Relaxed structures: Fd-3m TiW(110) [bcc (110)] on P42/nmc ZrO2(100)

2 cells of TiW(110) on 3 of ZrO2(100), with [001] along [011]; the film is strained by +0.5% and −1.8% in the plane and +0.8% along its normal. The learned potential PET-MAD placed the film on the substrate, for up to three pairs of terminations. DFT then relaxed up to 6 Å on each side of the interface, with the rest of the substrate held and the rest of the film rigid, and the same atoms of each slab alone.

The interface (66 O, 24 Ti, 24 W and 33 Zr atoms), relaxed in r2SCAN+rVV10:
147
Lattice="3.5958 5.2012 0 -7.1917 5.2012 0 0 0 44.8" pbc="T T F"
O -1.799 3.429 6.619
O 1.797 3.429 6.619
O -5.395 6.178 6.564
O -1.799 6.178 6.564
O 1.797 6.178 6.564
O -1.799 8.63 6.619
Zr 0 2.107 6.904
Zr -3.596 7.309 6.904
Zr 0 7.309 6.904
Zr -5.393 4.759 8.169
Zr -1.797 4.759 8.169
Zr 1.799 4.759 8.169
O 0.001 0.749 8.423
O -3.594 5.95 8.423
O 0.001 5.95 8.423
O -3.597 3.389 8.457
O -0.001 3.389 8.457
O -3.597 8.59 8.457
O -5.396 4.185 10.233
O -1.8 4.185 10.233
O 1.796 4.185 10.233
O -1.797 1.598 10.388
Zr 0.003 2.546 10.391
O -5.393 6.799 10.388
O -1.797 6.799 10.388
Zr -3.593 7.747 10.391
Zr 0.003 7.747 10.391
O 0 1.041 12.075
O -3.596 3.642 12.075
O 0 3.642 12.075
Zr -5.394 5.201 12.075
Zr -1.798 5.201 12.075
Zr 1.798 5.201 12.075
O -3.596 6.242 12.075
O 0 6.242 12.075
O -3.596 8.843 12.075
O -1.798 1.56 13.873
Zr -3.596 2.601 13.873
Zr 0 2.601 13.873
O -5.394 4.16 13.873
O -1.798 4.16 13.873
O 1.798 4.16 13.873
O -5.394 6.761 13.873
O -1.798 6.761 13.873
Zr -3.596 7.802 13.873
O 0 1.041 15.671
O -3.596 3.642 15.671
O 0 3.642 15.671
Zr -5.394 5.201 15.671
Zr -1.798 5.201 15.671
Zr 1.798 5.201 15.671
O -3.596 6.242 15.671
O 0 6.242 15.671
O -3.596 8.843 15.671
O -1.798 1.56 17.469
Zr -3.596 2.601 17.469
Zr 0 2.601 17.469
O -5.394 4.16 17.469
O -1.798 4.16 17.469
O 1.798 4.16 17.469
O -5.394 6.761 17.469
O -1.798 6.761 17.469
Zr -3.596 7.802 17.469
O 0 1.041 19.267
O -3.596 3.642 19.267
O 0 3.642 19.267
Zr -5.394 5.201 19.267
Zr -1.798 5.201 19.267
Zr 1.798 5.201 19.267
O -3.596 6.242 19.267
O 0 6.242 19.267
O -3.596 8.843 19.267
Zr -3.576 2.628 21.048
Zr -0.022 2.586 21.007
O 1.725 4.162 21.041
O -1.749 6.788 21.034
Zr -3.571 7.732 21.02
O -1.809 1.532 21.112
O -5.339 4.163 21.088
O -1.801 4.182 21.061
O -5.421 6.762 21.071
O -3.707 8.867 22.747
O -0.028 3.603 22.796
O -3.548 6.221 22.789
O -3.458 3.643 22.897
Zr 1.736 5.013 22.9
O -0.055 0.941 22.999
Zr -5.345 5.113 22.956
Zr -1.781 5.013 23.061
O 0.016 6.191 23.054
Zr -3.584 7.747 24.445
Zr 0 2.348 24.542
O -1.812 8.982 24.47
Zr -0.116 7.647 24.64
O 1.649 3.816 24.679
O -1.586 3.815 24.781
O -5.234 6.458 24.752
O -1.953 6.453 24.817
O 1.762 6.481 25.26
Ti 1.531 4.025 26.657
Ti -1.428 3.918 26.773
Ti -5.088 6.364 26.754
Ti -2.131 6.474 26.858
W -0.448 1.292 27.149
W 0.504 6.569 27.202
W -3.1 9.056 27.183
W -4.082 3.797 27.326
W 0.495 2.604 29.238
W -4.046 7.78 29.246
Ti -2.196 2.624 29.295
Ti -5.83 5.221 29.294
W -3.125 5.205 29.296
W -0.438 5.194 29.264
Ti 2.263 5.168 29.256
Ti -1.359 7.769 29.344
W -0.427 1.293 31.522
Ti -1.315 3.895 31.515
Ti 1.355 3.881 31.491
Ti -4.923 6.503 31.518
Ti -2.243 6.487 31.532
W 0.468 6.49 31.539
W -3.14 9.096 31.541
W -4.029 3.893 31.558
Ti -2.23 2.589 33.788
W 0.467 2.588 33.788
Ti -5.826 5.189 33.788
W -3.129 5.189 33.788
W -0.433 5.189 33.788
Ti 2.265 5.19 33.788
W -4.028 7.79 33.788
Ti -1.331 7.79 33.788
Ti -1.333 3.884 36.019
Ti 1.367 3.891 36.021
Ti -4.929 6.485 36.019
Ti -2.229 6.492 36.021
W -0.437 1.278 36.062
W -4.033 3.878 36.062
W 0.473 6.497 36.062
W -3.123 9.097 36.062
W 0.475 2.587 38.137
W -3.121 5.187 38.137
W -0.433 5.178 38.132
W -4.028 7.779 38.132
Ti -2.214 2.604 38.316
Ti -5.81 5.205 38.316
Ti 2.256 5.171 38.322
Ti -1.34 7.771 38.322

The strained slab of Fd-3m TiW(110) [bcc (110)] alone (24 Ti and 24 W atoms), relaxed in r2SCAN+rVV10:
48
Lattice="3.5958 5.2012 0 -7.1917 5.2012 0 0 0 25.6" pbc="T T F"
Ti -1.389 3.884 7.124
Ti 1.384 3.965 7.125
Ti -4.985 6.485 7.124
Ti -2.211 6.565 7.125
W -0.475 1.29 7.343
W -4.071 3.89 7.343
W 0.469 6.558 7.341
W -3.127 9.158 7.341
Ti -2.25 2.627 9.45
W 0.451 2.631 9.409
Ti -5.846 5.228 9.45
W -3.144 5.232 9.409
W -0.458 5.218 9.409
W -4.053 7.819 9.409
Ti 2.244 5.222 9.451
Ti -1.352 7.822 9.451
W -0.447 1.333 11.686
W -4.043 3.933 11.686
Ti -1.342 3.935 11.657
Ti 1.336 3.915 11.657
Ti -4.938 6.535 11.657
Ti -2.26 6.515 11.657
W 0.441 6.516 11.686
W -3.155 9.117 11.686
Ti -2.251 2.624 13.925
W 0.447 2.624 13.926
Ti -5.847 5.225 13.925
W -3.149 5.225 13.926
W -0.453 5.225 13.926
Ti 2.245 5.225 13.926
W -4.049 7.825 13.926
Ti -1.351 7.826 13.926
W -0.457 1.313 16.199
W -4.053 3.914 16.199
Ti -1.353 3.92 16.157
Ti 1.346 3.927 16.159
Ti -4.949 6.52 16.157
Ti -2.25 6.528 16.159
W 0.453 6.532 16.199
W -3.143 9.133 16.199
W 0.454 2.622 18.274
W -3.142 5.223 18.274
W -0.453 5.214 18.27
W -4.049 7.814 18.27
Ti -2.234 2.64 18.454
Ti -5.83 5.24 18.454
Ti 2.236 5.207 18.46
Ti -1.36 7.807 18.46
